Relaxed surfaces of HgBiClO2 (Cmcm)

Miller indices refer to the conventional cell with roughly a = 5.6 Å, b = 11.8 Å, c = 5.5 Å. A slab's termination, or an adsorbate's site, needn't be the most stable one. Unless it was free, the lattice is the bulk crystal's, which may come from another functional.

A (041) slab (10 Bi, 10 Cl, 10 Hg and 20 O atoms), relaxed in r2SCAN+rVV10 with the first 18 atoms held:
50
Lattice="5.7216 0 0 2.8608 12.401 0 0 0 27.1384" pbc="T T F"
Bi 2.861 6.823 11.415
Cl 2.861 10.122 11.798
Hg 5.722 0.946 12.038
O 1.55 2.633 12.301
O 4.171 2.633 12.301
Hg 5.722 4.32 12.565
Cl 5.722 7.545 12.805
Bi 5.722 10.844 13.188
O 1.55 0.191 13.569
O 4.171 0.191 13.569
Bi 2.861 1.939 13.95
Cl 2.861 5.238 14.333
Hg 2.861 8.463 14.573
O 4.411 10.15 14.837
O 7.032 10.15 14.837
Hg 2.861 11.837 15.101
Cl 5.722 2.661 15.341
Bi 5.722 5.96 15.724
O 8.026 12.37 7.044
Hg 4.153 1.666 7.149
Cl 2.978 3.641 7.135
Bi 2.972 8.365 8.022
O 4.17 10.144 7.967
O 7.438 9.894 8.765
Bi 2.992 11.659 8.864
Cl 5.817 2.524 9.521
O 1.759 7.066 9.485
Hg 5.775 5.95 9.704
Hg 5.697 9.352 9.695
O 4.132 7.968 9.765
Cl 3.058 0.017 10.196
Bi 2.811 3.258 10.654
O 4.143 5.204 10.714
O 1.652 5.028 11.333
O 6.93 7.755 15.805
O 4.439 7.579 16.424
Bi 5.771 9.525 16.484
Cl 2.663 0.365 16.942
Hg 2.886 3.431 17.444
O 4.45 4.815 17.374
Hg 2.808 6.833 17.435
Cl 2.765 10.259 17.618
O 6.823 5.717 17.654
Bi 5.59 1.124 18.274
O 1.145 2.889 18.374
Bi 5.611 4.418 19.116
O 4.412 2.639 19.172
Cl 5.605 9.142 20.004
Hg 4.43 11.117 19.989
O 0.556 0.413 20.094

A (010) slab (6 Bi, 6 Cl, 6 Hg and 12 O atoms), relaxed in r2SCAN+rVV10 with the first 12 atoms held:
30
Lattice="5.5031 0 0 0 5.7216 0 0 0 31.3092" pbc="T T F"
Cl 1.376 0 12.651
Cl 4.127 2.861 12.944
Bi 4.127 0 14.511
Hg 1.376 2.861 14.643
O 0 1.31 15.655
O 2.752 1.31 15.655
O 0 4.411 15.655
O 2.752 4.411 15.655
Hg 4.127 2.861 16.666
Bi 1.376 0 16.798
Cl 1.376 2.861 18.365
Cl 4.127 0 18.658
Cl 4.127 0 7.42
Bi 4.127 2.861 8.792
Hg 1.376 0 8.915
O 0.011 1.566 9.935
O 2.74 1.566 9.935
O 0.011 4.155 9.935
O 2.74 4.155 9.935
Hg 4.127 0 10.9
Bi 1.376 2.861 11.11
Bi 4.127 2.861 20.2
Hg 1.376 0 20.409
O 2.763 1.566 21.374
O 5.492 1.566 21.374
O 2.763 4.155 21.374
O 5.492 4.155 21.374
Hg 4.127 0 22.394
Bi 1.376 2.861 22.517
Cl 1.376 0 23.889

A (131) slab (8 Bi, 8 Cl, 8 Hg and 16 O atoms), relaxed in r2SCAN+rVV10 with the first 20 atoms held:
40
Lattice="7.9385 0 0 1.7529 8.249 0 0 0 24.1914" pbc="T T F"
O 6.821 4.733 9.977
O 3.025 4.613 10.093
Bi 3.016 2.451 10.584
Cl 2.861 7.981 10.616
Hg 6.985 2.542 10.679
Hg 8.892 5.374 10.765
Cl 6.83 8.184 10.828
Bi 4.923 5.466 10.86
O 4.914 3.303 11.351
O 1.117 3.183 11.466
O 3.006 1.873 12.725
O 7.149 1.753 12.84
Bi 8.892 7.839 13.331
Cl 6.985 5.121 13.364
Hg 4.923 7.931 13.427
Hg 5.077 2.513 13.512
Bi 1.108 2.605 13.607
Cl 3.016 5.324 13.575
O 1.099 0.443 14.099
O 5.241 0.322 14.214
O 6.921 7.18 6.93
O 2.284 7.751 6.866
Hg 2.176 0.652 7.101
Cl 4.018 2.066 7.243
Bi 6.763 5.221 7.781
Bi 8.373 8.167 7.994
Hg 2.923 5.856 8.092
Cl 8.418 2.638 8.344
O 8.716 6.125 8.561
O 4.944 5.951 8.657
O 8.871 7.354 15.535
O 5.099 7.179 15.631
Cl 3.644 2.418 15.847
Hg 2.954 7.449 16.099
Bi 5.442 5.138 16.197
Bi 7.052 8.084 16.411
Cl 8.044 2.99 16.948
Hg 1.948 4.404 17.091
O 3.593 5.554 17.326
O 6.894 6.124 17.262

A (010) slab (8 Bi, 8 Cl, 8 Hg and 16 O atoms), relaxed in r2SCAN+rVV10 with the first 14 atoms held:
40
Lattice="5.5031 0 0 0 5.7216 0 0 0 37.0233" pbc="T T F"
O 0 1.31 15.655
O 2.752 1.31 15.655
O 0 4.411 15.655
O 2.752 4.411 15.655
Hg 4.127 2.861 16.666
Bi 1.376 0 16.798
Cl 1.376 2.861 18.365
Cl 4.127 0 18.658
Bi 4.127 2.861 20.225
Hg 1.376 0 20.357
O 0 1.55 21.369
O 2.752 1.55 21.369
O 0 4.171 21.369
O 2.752 4.171 21.369
Cl 4.127 0 7.417
Bi 4.127 2.861 8.789
Hg 1.376 0 8.913
O 0.011 1.566 9.933
O 2.74 1.566 9.933
O 0.011 4.155 9.933
O 2.74 4.155 9.933
Hg 4.127 0 10.898
Bi 1.376 2.861 11.106
Cl 1.376 0 12.646
Cl 4.127 2.861 12.937
Bi 4.127 0 14.509
Hg 1.376 2.861 14.647
Hg 4.127 0 22.377
Bi 1.376 2.861 22.515
Cl 1.376 0 24.086
Cl 4.127 2.861 24.377
Bi 4.127 0 25.917
Hg 1.376 2.861 26.125
O 2.763 1.295 27.091
O 5.492 1.295 27.091
O 2.763 4.427 27.091
O 5.492 4.427 27.091
Hg 4.127 2.861 28.11
Bi 1.376 0 28.234
Cl 1.376 2.861 29.606
